Relaxed structures from a DFT study of the fcc Ir(111) / 12.1 S atoms per nm² / fcc Ir(111) junction

They can include metastable forms and reference structures, such as a clean host or a free molecule. Learned potentials proposed many of the starting structures, and made any amorphous part.

The stack (Ir90S7), relaxed in r2SCAN under constraints:
97
Lattice="8.1564 0 0 -4.0782 7.0637 0 0 0 38" pbc="T T F"
Ir 0 1.57 6.5
Ir 2.719 1.57 6.5
Ir 5.438 1.57 6.5
Ir -1.359 3.924 6.5
Ir 1.359 3.924 6.5
Ir 4.078 3.924 6.5
Ir -2.719 6.279 6.5
Ir 0 6.279 6.5
Ir 2.719 6.279 6.5
Ir 1.359 0.785 8.72
Ir 4.078 0.785 8.72
Ir 6.797 0.785 8.72
Ir 0 3.139 8.72
Ir 2.719 3.139 8.72
Ir 5.438 3.139 8.72
Ir -1.359 5.494 8.72
Ir 1.359 5.494 8.72
Ir 4.078 5.494 8.72
Ir -0.001 0.006 10.925
Ir 2.717 0.005 10.926
Ir -1.354 2.351 10.925
Ir 1.359 2.354 10.929
Ir 4.072 2.35 10.926
Ir 0.003 4.705 10.926
Ir 2.712 4.706 10.926
Ir 5.436 4.708 10.921
Ir 1.358 7.063 10.886
Ir 5.435 1.56 13.104
Ir -1.357 3.919 13.12
Ir 4.071 3.92 13.121
Ir -2.722 6.283 13.12
Ir 0.005 6.282 13.104
Ir 2.709 6.282 13.104
Ir -0.002 1.569 13.178
Ir 2.717 1.567 13.177
Ir 1.356 3.924 13.177
Ir 5.435 3.133 15.334
Ir -1.359 5.494 15.337
Ir 4.071 5.495 15.334
Ir 4.046 0.801 15.417
Ir 6.827 0.802 15.417
Ir 1.357 5.457 15.417
Ir 1.356 0.824 15.497
Ir 0.032 3.117 15.497
Ir 2.68 3.117 15.495
S 5.434 4.707 17.002
S 5.435 1.664 17.068
S -0.085 6.23 17.067
S 2.799 6.229 17.068
S 1.355 0.624 17.74
S -0.142 3.216 17.74
S 2.854 3.217 17.739
Ir -0.037 1.548 19.336
Ir 2.747 1.549 19.336
Ir 5.433 1.558 19.3
Ir 1.355 3.959 19.336
Ir 0.005 6.282 19.3
Ir 2.706 6.281 19.3
Ir -1.415 3.952 19.472
Ir 4.126 3.952 19.471
Ir -2.723 6.217 19.472
Ir 2.728 0.003 21.628
Ir 8.139 0.002 21.63
Ir 4.075 2.339 21.63
Ir 6.791 2.339 21.63
Ir 0.008 4.715 21.628
Ir 2.703 4.715 21.63
Ir 1.356 7.062 21.599
Ir 1.356 2.352 21.657
Ir 5.434 4.707 21.673
Ir 1.357 0.782 23.841
Ir 4.077 0.783 23.832
Ir 6.793 0.782 23.832
Ir -0.004 3.139 23.841
Ir 2.716 3.138 23.841
Ir 1.357 5.494 23.832
Ir 5.435 3.136 23.879
Ir -1.359 5.494 23.879
Ir 4.074 5.493 23.879
Ir -0.001 1.569 26.051
Ir 2.717 1.569 26.051
Ir 5.436 1.569 26.051
Ir -1.361 3.923 26.051
Ir 1.358 3.923 26.051
Ir 4.077 3.923 26.051
Ir -2.72 6.278 26.051
Ir -0.001 6.278 26.051
Ir 2.717 6.278 26.051
Ir 1.358 2.354 28.271
Ir 4.077 2.354 28.271
Ir 6.796 2.354 28.271
Ir -0.001 4.708 28.271
Ir 2.717 4.708 28.271
Ir 5.436 4.708 28.271
Ir -1.361 7.063 28.271
Ir 1.358 7.063 28.271
Ir 4.077 7.063 28.271

The stack (Ir90S7), relaxed in r2SCAN under constraints:
97
Lattice="8.1564 0 0 -4.0782 7.0637 0 0 0 38" pbc="T T F"
Ir 0 1.57 6.5
Ir 2.719 1.57 6.5
Ir 5.438 1.57 6.5
Ir -1.359 3.924 6.5
Ir 1.359 3.924 6.5
Ir 4.078 3.924 6.5
Ir -2.719 6.279 6.5
Ir 0 6.279 6.5
Ir 2.719 6.279 6.5
Ir 1.359 0.785 8.72
Ir 4.078 0.785 8.72
Ir 6.797 0.785 8.72
Ir 0 3.139 8.72
Ir 2.719 3.139 8.72
Ir 5.438 3.139 8.72
Ir -1.359 5.494 8.72
Ir 1.359 5.494 8.72
Ir 4.078 5.494 8.72
Ir 0 0 10.894
Ir 2.718 0.001 10.937
Ir 5.436 -0.001 10.894
Ir 1.36 2.353 10.937
Ir 4.075 2.353 10.936
Ir 6.796 2.351 10.929
Ir 0 4.709 10.929
Ir 2.718 4.708 10.894
Ir 5.434 4.71 10.929
Ir 0.003 1.574 13.143
Ir 5.429 1.573 13.142
Ir -1.362 3.923 13.105
Ir 1.354 3.916 13.141
Ir 4.076 3.915 13.142
Ir -2.714 6.28 13.143
Ir -0.01 6.278 13.141
Ir 2.716 6.277 13.101
Ir 2.717 1.568 13.17
Ir 6.794 0.721 15.339
Ir 1.411 5.524 15.341
Ir 4.022 5.523 15.339
Ir 1.38 0.797 15.447
Ir 4.055 0.795 15.449
Ir 0.032 3.118 15.42
Ir 2.716 3.114 15.449
Ir 5.4 3.118 15.42
Ir -1.362 5.532 15.42
S 6.794 2.233 17.022
S 0.101 4.767 17.023
S 5.331 4.767 17.022
S 2.717 6.278 17.379
S 1.258 0.726 17.683
S 4.176 0.726 17.684
S 2.717 3.253 17.684
Ir -1.362 2.379 19.258
Ir 1.323 2.373 19.287
Ir 4.111 2.373 19.288
Ir -2.699 4.695 19.258
Ir -0.027 4.693 19.26
Ir -1.361 7.022 19.287
Ir 2.716 4.767 19.366
Ir 1.409 7.033 19.366
Ir 4.023 7.032 19.363
Ir -1.362 3.923 21.538
Ir 0.001 1.575 21.566
Ir 2.716 1.568 21.602
Ir 5.434 1.576 21.566
Ir 1.351 3.917 21.564
Ir 4.082 3.918 21.566
Ir -2.714 6.277 21.566
Ir -0.01 6.275 21.564
Ir 2.716 6.277 21.607
Ir 1.355 0.782 23.779
Ir 4.077 0.781 23.779
Ir 6.793 0.783 23.813
Ir -0.006 3.138 23.771
Ir 2.715 3.14 23.779
Ir 5.436 3.138 23.772
Ir -1.364 5.49 23.771
Ir 1.354 5.491 23.813
Ir 4.074 5.492 23.813
Ir 1.354 2.352 25.988
Ir 4.073 2.352 25.988
Ir 6.792 2.352 25.988
Ir -0.005 4.706 25.988
Ir 2.714 4.706 25.988
Ir 5.433 4.706 25.988
Ir -1.364 7.061 25.988
Ir 1.354 7.061 25.988
Ir 4.073 7.061 25.988
Ir -0.005 1.567 28.208
Ir 2.714 1.567 28.208
Ir 5.433 1.567 28.208
Ir -1.364 3.921 28.208
Ir 1.354 3.921 28.208
Ir 4.073 3.921 28.208
Ir -2.724 6.276 28.208
Ir -0.005 6.276 28.208
Ir 2.714 6.276 28.208

The stack (Ir90S7), relaxed in r2SCAN under constraints:
97
Lattice="8.1564 0 0 -4.0782 7.0637 0 0 0 38" pbc="T T F"
Ir 0 1.57 6.5
Ir 2.719 1.57 6.5
Ir 5.438 1.57 6.5
Ir -1.359 3.924 6.5
Ir 1.359 3.924 6.5
Ir 4.078 3.924 6.5
Ir -2.719 6.279 6.5
Ir 0 6.279 6.5
Ir 2.719 6.279 6.5
Ir 1.359 0.785 8.72
Ir 4.078 0.785 8.72
Ir 6.797 0.785 8.72
Ir 0 3.139 8.72
Ir 2.719 3.139 8.72
Ir 5.438 3.139 8.72
Ir -1.359 5.494 8.72
Ir 1.359 5.494 8.72
Ir 4.078 5.494 8.72
Ir 5.436 0 10.93
Ir 8.155 -0.001 10.93
Ir -1.36 2.355 10.939
Ir 1.357 2.355 10.892
Ir 4.08 2.356 10.892
Ir -2.718 4.708 10.939
Ir -0.003 4.707 10.939
Ir 2.718 4.707 10.93
Ir -1.36 7.061 10.892
Ir -0.013 1.576 13.141
Ir 2.717 1.568 13.098
Ir 5.447 1.577 13.143
Ir 1.344 3.927 13.141
Ir 4.089 3.928 13.143
Ir -2.72 6.264 13.141
Ir -0.005 6.264 13.141
Ir 2.717 6.278 13.113
Ir -1.361 3.923 13.171
Ir 1.409 0.813 15.3
Ir 4.024 0.813 15.299
Ir 2.717 3.078 15.299
Ir 6.795 0.82 15.434
Ir 1.325 5.474 15.434
Ir 4.108 5.474 15.434
Ir -0.011 3.143 15.471
Ir 5.445 3.144 15.47
Ir -1.362 5.482 15.471
S 0.136 0.078 17.032
S 5.299 0.078 17.03
S 2.717 4.55 17.03
S 0.082 3.091 17.702
S 5.354 3.091 17.703
S -1.36 5.589 17.702
S 2.717 1.569 17.761
Ir 2.718 4.749 19.273
Ir 1.394 7.042 19.273
Ir 4.042 7.042 19.275
Ir 6.797 2.319 19.353
Ir 1.355 2.356 19.435
Ir 4.08 2.355 19.433
Ir 0.031 4.727 19.352
Ir 5.407 4.726 19.353
Ir -1.36 7.059 19.435
Ir 1.355 0.782 21.648
Ir 4.082 0.781 21.649
Ir 6.795 0.785 21.593
Ir 2.718 3.144 21.649
Ir 1.36 5.494 21.592
Ir 4.078 5.492 21.593
Ir -0.007 3.143 21.666
Ir 5.445 3.143 21.666
Ir -1.36 5.485 21.666
Ir -0.005 1.568 23.843
Ir 2.719 1.57 23.848
Ir 5.443 1.566 23.843
Ir 1.361 3.931 23.844
Ir 4.078 3.93 23.843
Ir -2.723 6.275 23.843
Ir 0.007 6.276 23.844
Ir 2.72 6.279 23.841
Ir -1.359 3.924 23.883
Ir 0.002 0.001 26.05
Ir 2.721 0.001 26.05
Ir 5.44 0.001 26.05
Ir -1.357 2.355 26.05
Ir 1.361 2.355 26.05
Ir 4.08 2.355 26.05
Ir -2.717 4.71 26.05
Ir 0.002 4.71 26.05
Ir 2.721 4.71 26.05
Ir 1.361 0.786 28.269
Ir 4.08 0.786 28.269
Ir 6.799 0.786 28.269
Ir 0.002 3.14 28.269
Ir 2.721 3.14 28.269
Ir 5.44 3.14 28.269
Ir -1.357 5.495 28.269
Ir 1.361 5.495 28.269
Ir 4.08 5.495 28.269

The stack (Ir90S7), relaxed in r2SCAN under constraints:
97
Lattice="8.1564 0 0 -4.0782 7.0637 0 0 0 38" pbc="T T F"
Ir 0 1.57 6.5
Ir 2.719 1.57 6.5
Ir 5.438 1.57 6.5
Ir -1.359 3.924 6.5
Ir 1.359 3.924 6.5
Ir 4.078 3.924 6.5
Ir -2.719 6.279 6.5
Ir 0 6.279 6.5
Ir 2.719 6.279 6.5
Ir 1.359 0.785 8.72
Ir 4.078 0.785 8.72
Ir 6.797 0.785 8.72
Ir 0 3.139 8.72
Ir 2.719 3.139 8.72
Ir 5.438 3.139 8.72
Ir -1.359 5.494 8.72
Ir 1.359 5.494 8.72
Ir 4.078 5.494 8.72
Ir 1.357 2.356 10.928
Ir 4.079 2.355 10.928
Ir 6.796 2.354 10.893
Ir 0 4.709 10.893
Ir 2.719 4.71 10.935
Ir 5.437 4.709 10.893
Ir -1.36 7.061 10.928
Ir 1.361 7.063 10.935
Ir 4.076 7.062 10.935
Ir -0.001 1.561 13.14
Ir 2.718 1.569 13.104
Ir 5.433 1.562 13.14
Ir -1.361 3.923 13.099
Ir 1.366 3.926 13.142
Ir 4.069 3.924 13.14
Ir -2.727 6.282 13.14
Ir 0.004 6.283 13.142
Ir 2.718 6.278 13.169
Ir -0.054 3.169 15.337
Ir 5.491 3.17 15.341
Ir -1.36 5.432 15.339
Ir 1.324 0.764 15.418
Ir 4.112 0.764 15.418
Ir 6.796 0.76 15.447
Ir 2.718 3.179 15.419
Ir 1.383 5.507 15.446
Ir 4.056 5.505 15.447
S 1.257 2.413 17.02
S 4.18 2.413 17.02
S -1.36 6.945 17.02
S -1.36 3.924 17.358
S 6.799 0.902 17.682
S 1.26 5.436 17.681
S 4.18 5.436 17.682
Ir 0.037 0.02 19.284
Ir 2.72 0.025 19.255
Ir 5.405 0.02 19.283
Ir 1.383 2.342 19.255
Ir 4.056 2.341 19.256
Ir 2.72 4.669 19.284
Ir -1.357 2.415 19.364
Ir -2.664 4.679 19.362
Ir -0.052 4.678 19.361
Ir 2.721 1.57 21.534
Ir 0.009 1.566 21.562
Ir 5.435 1.564 21.56
Ir -1.357 3.925 21.603
Ir 1.369 3.924 21.562
Ir 4.073 3.922 21.56
Ir -2.717 6.287 21.562
Ir 0.006 6.286 21.562
Ir 2.721 6.279 21.598
Ir 1.364 0.786 23.767
Ir 4.078 0.785 23.767
Ir 6.799 0.787 23.774
Ir 0.002 3.139 23.809
Ir 2.72 3.137 23.767
Ir 5.438 3.138 23.809
Ir -1.357 5.494 23.809
Ir 1.36 5.493 23.774
Ir 4.082 5.492 23.774
Ir -1.358 2.354 25.982
Ir 1.361 2.354 25.982
Ir 4.08 2.354 25.982
Ir -2.717 4.708 25.982
Ir 0.002 4.708 25.982
Ir 2.72 4.708 25.982
Ir -4.077 7.063 25.982
Ir -1.358 7.063 25.982
Ir 1.361 7.063 25.982
Ir 0.002 1.569 28.202
Ir 2.72 1.569 28.202
Ir 5.439 1.569 28.202
Ir -1.358 3.923 28.202
Ir 1.361 3.923 28.202
Ir 4.08 3.923 28.202
Ir -2.717 6.278 28.202
Ir 0.002 6.278 28.202
Ir 2.72 6.278 28.202

The stack (Ir90S7), relaxed in r2SCAN under constraints:
97
Lattice="8.1564 0 0 -4.0782 7.0637 0 0 0 38" pbc="T T F"
Ir 0 1.57 6.5
Ir 2.719 1.57 6.5
Ir 5.438 1.57 6.5
Ir -1.359 3.924 6.5
Ir 1.359 3.924 6.5
Ir 4.078 3.924 6.5
Ir -2.719 6.279 6.5
Ir 0 6.279 6.5
Ir 2.719 6.279 6.5
Ir 1.359 0.785 8.72
Ir 4.078 0.785 8.72
Ir 6.797 0.785 8.72
Ir 0 3.139 8.72
Ir 2.719 3.139 8.72
Ir 5.438 3.139 8.72
Ir -1.359 5.494 8.72
Ir 1.359 5.494 8.72
Ir 4.078 5.494 8.72
Ir 2.718 0 10.929
Ir 1.363 2.35 10.926
Ir 4.071 2.351 10.926
Ir 6.795 2.354 10.922
Ir -2.719 4.715 10.926
Ir -0.002 4.714 10.926
Ir 2.717 4.708 10.887
Ir -4.073 7.06 10.926
Ir 1.353 7.059 10.926
Ir 0.002 1.565 13.121
Ir 5.431 1.566 13.122
Ir -1.363 3.928 13.121
Ir 1.364 3.927 13.105
Ir 4.069 3.927 13.105
Ir 2.716 6.269 13.105
Ir 2.715 1.569 13.178
Ir -2.721 6.278 13.178
Ir -0.002 6.276 13.178
Ir 6.795 0.778 15.335
Ir 0 3.139 15.337
Ir 5.431 3.14 15.335
Ir 2.717 3.103 15.418
Ir 1.327 5.51 15.418
Ir 4.108 5.511 15.419
Ir 1.392 0.762 15.498
Ir 4.04 0.762 15.497
Ir -1.363 5.533 15.498
S 6.794 2.353 17.005
S 1.274 3.875 17.068
S 4.158 3.875 17.069
S 2.716 6.373 17.069
S 1.218 0.862 17.742
S 4.213 0.863 17.74
S -1.364 5.333 17.742
Ir 2.715 1.604 19.337
Ir 1.365 3.927 19.301
Ir 4.065 3.926 19.301
Ir -2.756 6.257 19.337
Ir 0.028 6.258 19.337
Ir 2.714 6.266 19.301
Ir -0.055 1.597 19.474
Ir 5.485 1.597 19.473
Ir -1.363 3.863 19.474
Ir 1.367 2.361 21.629
Ir 4.063 2.36 21.631
Ir 0.009 4.713 21.629
Ir 2.716 4.707 21.6
Ir 5.42 4.711 21.631
Ir 1.356 7.048 21.631
Ir 4.072 7.048 21.631
Ir 6.793 2.352 21.674
Ir -1.363 7.061 21.658
Ir 1.356 0.784 23.841
Ir 4.076 0.783 23.842
Ir 2.717 3.139 23.832
Ir -1.362 5.491 23.841
Ir 1.358 5.492 23.832
Ir 4.074 5.491 23.833
Ir 6.794 0.782 23.88
Ir 0 3.14 23.88
Ir 5.434 3.139 23.88
Ir -0.001 1.569 26.051
Ir 2.717 1.569 26.051
Ir 5.436 1.569 26.051
Ir -1.361 3.923 26.051
Ir 1.358 3.923 26.051
Ir 4.077 3.923 26.051
Ir -2.72 6.278 26.051
Ir -0.001 6.278 26.051
Ir 2.717 6.278 26.051
Ir 1.358 2.354 28.271
Ir 4.077 2.354 28.271
Ir 6.796 2.354 28.271
Ir -0.001 4.708 28.271
Ir 2.717 4.708 28.271
Ir 5.436 4.708 28.271
Ir -1.361 7.063 28.271
Ir 1.358 7.063 28.271
Ir 4.077 7.063 28.271

The stack (Ir90S7), relaxed in r2SCAN under constraints:
97
Lattice="8.1564 0 0 -4.0782 7.0637 0 0 0 38" pbc="T T F"
Ir 0 1.57 6.5
Ir 2.719 1.57 6.5
Ir 5.438 1.57 6.5
Ir -1.359 3.924 6.5
Ir 1.359 3.924 6.5
Ir 4.078 3.924 6.5
Ir -2.719 6.279 6.5
Ir 0 6.279 6.5
Ir 2.719 6.279 6.5
Ir 1.359 0.785 8.72
Ir 4.078 0.785 8.72
Ir 6.797 0.785 8.72
Ir 0 3.139 8.72
Ir 2.719 3.139 8.72
Ir 5.438 3.139 8.72
Ir -1.359 5.494 8.72
Ir 1.359 5.494 8.72
Ir 4.078 5.494 8.72
Ir 2.719 0.006 10.92
Ir 5.433 0.006 10.92
Ir 1.365 2.352 10.92
Ir 4.077 2.354 10.924
Ir 6.789 2.351 10.92
Ir -0.001 4.708 10.92
Ir 2.722 4.703 10.92
Ir 5.431 4.704 10.92
Ir 4.076 7.062 10.926
Ir -0.002 1.56 13.107
Ir -1.37 3.918 13.126
Ir 1.364 3.918 13.125
Ir -2.728 6.282 13.107
Ir -0.003 6.286 13.125
Ir 2.723 6.281 13.107
Ir 2.717 1.568 13.169
Ir 5.434 1.568 13.17
Ir 4.075 3.923 13.17
Ir -0.003 3.178 15.293
Ir -1.328 5.472 15.293
Ir 1.322 5.472 15.294
Ir 1.383 0.798 15.43
Ir 6.77 0.798 15.432
Ir 4.076 5.464 15.432
Ir 4.076 0.8 15.486
Ir 2.73 3.13 15.486
Ir 5.421 3.13 15.487
S -0.001 1.732 17.037
S -2.579 6.196 17.037
S 2.575 6.195 17.037
S 4.077 0.69 17.71
S 2.636 3.185 17.71
S 5.518 3.186 17.711
S 0 4.709 17.791
Ir 0 1.527 19.268
Ir -2.756 6.3 19.268
Ir 2.756 6.3 19.269
Ir 2.686 1.551 19.362
Ir 5.466 1.552 19.362
Ir -1.366 3.92 19.444
Ir 1.366 3.92 19.447
Ir 4.077 3.958 19.362
Ir -0.001 6.287 19.447
Ir 1.356 0.783 21.598
Ir 6.798 0.785 21.599
Ir 4.079 5.495 21.599
Ir 4.077 0.792 21.675
Ir 0 3.133 21.657
Ir 2.725 3.135 21.675
Ir 5.43 3.135 21.676
Ir -1.365 5.497 21.657
Ir 1.364 5.496 21.656
Ir 4.076 7.062 23.85
Ir 2.711 0.001 23.853
Ir 5.44 0.002 23.853
Ir 1.357 2.347 23.853
Ir 6.796 2.348 23.853
Ir 4.077 2.353 23.892
Ir -0.001 4.708 23.858
Ir 2.722 4.71 23.853
Ir 5.432 4.711 23.853
Ir -0.003 1.568 26.059
Ir 2.716 1.568 26.059
Ir 5.434 1.568 26.059
Ir -1.363 3.922 26.059
Ir 1.356 3.922 26.059
Ir 4.075 3.922 26.059
Ir -2.722 6.277 26.059
Ir -0.003 6.277 26.059
Ir 2.716 6.277 26.059
Ir 1.356 0.783 28.278
Ir 4.075 0.783 28.278
Ir 6.794 0.783 28.278
Ir -0.003 3.137 28.278
Ir 2.716 3.137 28.278
Ir 5.434 3.137 28.278
Ir -1.363 5.492 28.278
Ir 1.356 5.492 28.278
Ir 4.075 5.492 28.278

The stack (Ir89S7), relaxed in r2SCAN under constraints:
96
Lattice="8.1564 0 0 -4.0782 7.0637 0 0 0 38" pbc="T T F"
Ir 0 1.57 6.5
Ir 2.719 1.57 6.5
Ir 5.438 1.57 6.5
Ir -1.359 3.924 6.5
Ir 1.359 3.924 6.5
Ir 4.078 3.924 6.5
Ir -2.719 6.279 6.5
Ir 0 6.279 6.5
Ir 2.719 6.279 6.5
Ir 1.359 0.785 8.72
Ir 4.078 0.785 8.72
Ir 6.797 0.785 8.72
Ir 0 3.139 8.72
Ir 2.719 3.139 8.72
Ir 5.438 3.139 8.72
Ir -1.359 5.494 8.72
Ir 1.359 5.494 8.72
Ir 4.078 5.494 8.72
Ir 0.001 0 10.935
Ir 5.435 0.001 10.927
Ir -1.357 2.355 10.938
Ir 1.356 2.352 10.892
Ir 4.077 2.354 10.889
Ir -2.717 4.711 10.938
Ir -0.005 4.706 10.935
Ir 2.718 4.707 10.927
Ir -1.363 7.062 10.892
Ir 2.705 1.562 13.099
Ir 5.444 1.578 13.133
Ir 1.337 3.925 13.132
Ir 4.089 3.926 13.133
Ir -0.011 6.259 13.132
Ir 2.715 6.277 13.111
Ir -0.007 1.565 13.16
Ir -1.365 3.921 13.18
Ir -2.727 6.275 13.16
Ir 4.051 0.815 15.267
Ir 2.731 3.101 15.267
Ir 6.78 0.816 15.417
Ir 1.473 0.851 15.436
Ir 1.306 5.463 15.429
Ir 4.096 5.463 15.418
Ir -0.033 3.14 15.472
Ir 5.452 3.148 15.462
Ir -1.375 5.465 15.472
S 0.088 0.051 17.006
S 5.288 0.069 17.012
S 2.704 4.546 17.012
S 2.708 1.564 17.607
S -0.005 3.032 17.698
S -1.455 5.544 17.698
S 5.091 2.94 17.755
Ir 2.665 4.746 19.241
Ir 1.364 6.999 19.241
Ir 4.047 7.046 19.224
Ir 2.743 0.068 19.304
Ir 1.43 2.342 19.304
Ir 6.657 2.284 19.271
Ir 5.307 4.624 19.271
Ir -0.028 4.693 19.281
Ir 1.347 0.778 21.508
Ir 4.055 0.785 21.495
Ir 6.748 0.778 21.49
Ir -0.043 3.12 21.518
Ir 2.707 3.12 21.495
Ir 5.382 3.108 21.504
Ir -1.398 5.467 21.518
Ir 1.306 5.463 21.481
Ir 4.047 5.455 21.49
Ir -0.026 1.551 23.709
Ir 2.696 1.557 23.721
Ir 5.414 1.553 23.723
Ir -1.396 3.903 23.746
Ir 1.335 3.91 23.72
Ir 4.051 3.912 23.723
Ir -2.748 6.266 23.709
Ir -0.025 6.265 23.72
Ir 2.684 6.259 23.718
Ir 1.332 2.339 25.92
Ir 4.051 2.339 25.92
Ir 6.769 2.339 25.92
Ir -0.028 4.693 25.92
Ir 2.691 4.693 25.92
Ir 5.41 4.693 25.92
Ir -1.387 7.048 25.92
Ir 1.332 7.048 25.92
Ir 4.051 7.048 25.92
Ir 1.332 0.769 28.14
Ir 4.051 0.769 28.14
Ir 6.769 0.769 28.14
Ir -0.028 3.124 28.14
Ir 2.691 3.124 28.14
Ir 5.41 3.124 28.14
Ir -1.387 5.478 28.14
Ir 1.332 5.478 28.14
Ir 4.051 5.478 28.14

The stack (Ir89S7), relaxed in r2SCAN under constraints:
96
Lattice="8.1564 0 0 -4.0782 7.0637 0 0 0 38" pbc="T T F"
Ir 0 1.57 6.5
Ir 2.719 1.57 6.5
Ir 5.438 1.57 6.5
Ir -1.359 3.924 6.5
Ir 1.359 3.924 6.5
Ir 4.078 3.924 6.5
Ir -2.719 6.279 6.5
Ir 0 6.279 6.5
Ir 2.719 6.279 6.5
Ir 1.359 0.785 8.72
Ir 4.078 0.785 8.72
Ir 6.797 0.785 8.72
Ir 0 3.139 8.72
Ir 2.719 3.139 8.72
Ir 5.438 3.139 8.72
Ir -1.359 5.494 8.72
Ir 1.359 5.494 8.72
Ir 4.078 5.494 8.72
Ir -0.004 0.006 10.918
Ir 2.715 0.002 10.918
Ir -1.36 2.356 10.93
Ir 1.362 2.353 10.925
Ir 4.073 2.352 10.919
Ir -0.003 4.706 10.931
Ir 2.71 4.708 10.919
Ir 5.427 4.713 10.92
Ir 1.368 7.056 10.886
Ir 5.446 1.551 13.115
Ir -1.377 3.931 13.123
Ir 4.068 3.936 13.136
Ir -2.736 6.279 13.136
Ir 0.017 6.278 13.116
Ir 2.742 6.263 13.142
Ir -0.001 1.55 13.154
Ir 2.739 1.554 13.168
Ir 1.375 3.933 13.153
Ir 5.37 3.193 15.308
Ir -1.445 5.52 15.311
Ir 6.885 0.73 15.382
Ir 4.067 0.788 15.383
Ir 1.373 0.854 15.419
Ir -0.004 3.139 15.433
Ir 2.664 3.089 15.419
Ir 1.451 5.442 15.383
S 5.211 4.834 16.771
S 3.019 6.104 16.896
S 5.499 1.652 16.974
S -0.044 6.178 16.973
S 1.349 0.626 17.666
S -0.164 3.229 17.666
S 2.848 3.221 17.666
Ir 5.439 1.543 19.201
Ir 0.02 6.284 19.2
Ir 2.711 6.279 19.202
Ir -0.039 1.549 19.253
Ir 2.755 1.544 19.25
Ir 1.354 3.961 19.252
Ir 4.126 3.949 19.399
Ir -1.427 3.959 19.386
Ir -2.721 6.219 19.4
Ir 2.731 0.003 21.545
Ir 8.14 0.002 21.543
Ir 4.076 2.336 21.546
Ir 6.79 2.339 21.543
Ir 0.007 4.715 21.542
Ir 2.704 4.714 21.544
Ir 1.362 7.058 21.493
Ir 1.355 2.352 21.569
Ir 5.432 4.708 21.591
Ir 4.079 0.782 23.742
Ir 6.793 0.783 23.746
Ir 1.357 5.492 23.746
Ir 1.357 0.781 23.753
Ir -0.004 3.139 23.752
Ir 2.717 3.137 23.753
Ir 5.435 3.136 23.794
Ir -1.359 5.494 23.794
Ir 4.074 5.492 23.797
Ir -0.001 1.569 25.964
Ir 2.717 1.569 25.964
Ir 5.436 1.569 25.964
Ir -1.361 3.923 25.964
Ir 1.358 3.923 25.964
Ir 4.077 3.923 25.964
Ir -2.72 6.278 25.964
Ir -0.001 6.278 25.964
Ir 2.717 6.278 25.964
Ir 1.358 2.353 28.184
Ir 4.077 2.353 28.184
Ir 6.796 2.353 28.184
Ir -0.001 4.708 28.184
Ir 2.717 4.708 28.184
Ir 5.436 4.708 28.184
Ir -1.361 7.063 28.184
Ir 1.358 7.063 28.184
Ir 4.077 7.063 28.184

The stack (Ir89S7), relaxed in r2SCAN under constraints:
96
Lattice="8.1564 0 0 -4.0782 7.0637 0 0 0 38" pbc="T T F"
Ir 0 1.57 6.5
Ir 2.719 1.57 6.5
Ir 5.438 1.57 6.5
Ir -1.359 3.924 6.5
Ir 1.359 3.924 6.5
Ir 4.078 3.924 6.5
Ir -2.719 6.279 6.5
Ir 0 6.279 6.5
Ir 2.719 6.279 6.5
Ir 1.359 0.785 8.72
Ir 4.078 0.785 8.72
Ir 6.797 0.785 8.72
Ir 0 3.139 8.72
Ir 2.719 3.139 8.72
Ir 5.438 3.139 8.72
Ir -1.359 5.494 8.72
Ir 1.359 5.494 8.72
Ir 4.078 5.494 8.72
Ir 5.435 -0.001 10.931
Ir -1.36 2.355 10.937
Ir 1.357 2.354 10.889
Ir 4.08 2.356 10.888
Ir -2.719 4.709 10.937
Ir -0.003 4.707 10.942
Ir 2.717 4.707 10.931
Ir -1.361 7.062 10.889
Ir 4.077 7.063 10.93
Ir -0.016 1.576 13.137
Ir 2.721 1.571 13.092
Ir 5.448 1.576 13.143
Ir 1.345 3.928 13.14
Ir 4.089 3.93 13.143
Ir -2.721 6.262 13.137
Ir -0.004 6.264 13.14
Ir 2.716 6.277 13.115
Ir -1.366 3.921 13.197
Ir 1.411 0.815 15.278
Ir 4.018 0.813 15.294
Ir 2.713 3.073 15.294
Ir 6.802 0.826 15.437
Ir 1.316 5.469 15.434
Ir 4.117 5.477 15.437
Ir -0.022 3.149 15.477
Ir 5.447 3.145 15.482
Ir -1.362 5.47 15.477
S 0.17 0.098 17.024
S 5.307 0.077 17.015
S 2.72 4.558 17.015
S 0.058 3.026 17.715
S -1.428 5.601 17.715
S 5.162 2.98 17.77
S 3.01 1.738 17.939
Ir 6.694 2.286 19.271
Ir -0.003 4.708 19.271
Ir 5.327 4.654 19.271
Ir 2.692 4.769 19.278
Ir 1.398 7.011 19.278
Ir 4.074 7.061 19.279
Ir 2.807 0.086 19.38
Ir 1.478 2.388 19.38
Ir -0.007 1.568 21.519
Ir 5.413 1.575 21.513
Ir 4.07 3.901 21.513
Ir -2.724 6.273 21.519
Ir 2.734 6.288 21.519
Ir 2.735 1.579 21.594
Ir -1.391 3.906 21.565
Ir 1.371 3.93 21.559
Ir 0.011 6.286 21.559
Ir -0.012 3.131 23.742
Ir 5.423 3.131 23.744
Ir -1.372 5.487 23.742
Ir 1.361 0.786 23.781
Ir 4.07 0.775 23.793
Ir 6.788 0.78 23.755
Ir 2.706 3.137 23.793
Ir 1.362 5.496 23.755
Ir 4.07 5.489 23.755
Ir 1.351 2.35 25.96
Ir 4.07 2.35 25.96
Ir 6.788 2.35 25.96
Ir -0.009 4.704 25.96
Ir 2.71 4.704 25.96
Ir 5.429 4.704 25.96
Ir -1.368 7.059 25.96
Ir 1.351 7.059 25.96
Ir 4.07 7.059 25.96
Ir -0.009 1.565 28.18
Ir 2.71 1.565 28.18
Ir 5.429 1.565 28.18
Ir -1.368 3.919 28.18
Ir 1.351 3.919 28.18
Ir 4.07 3.919 28.18
Ir -2.727 6.274 28.18
Ir -0.009 6.274 28.18
Ir 2.71 6.274 28.18
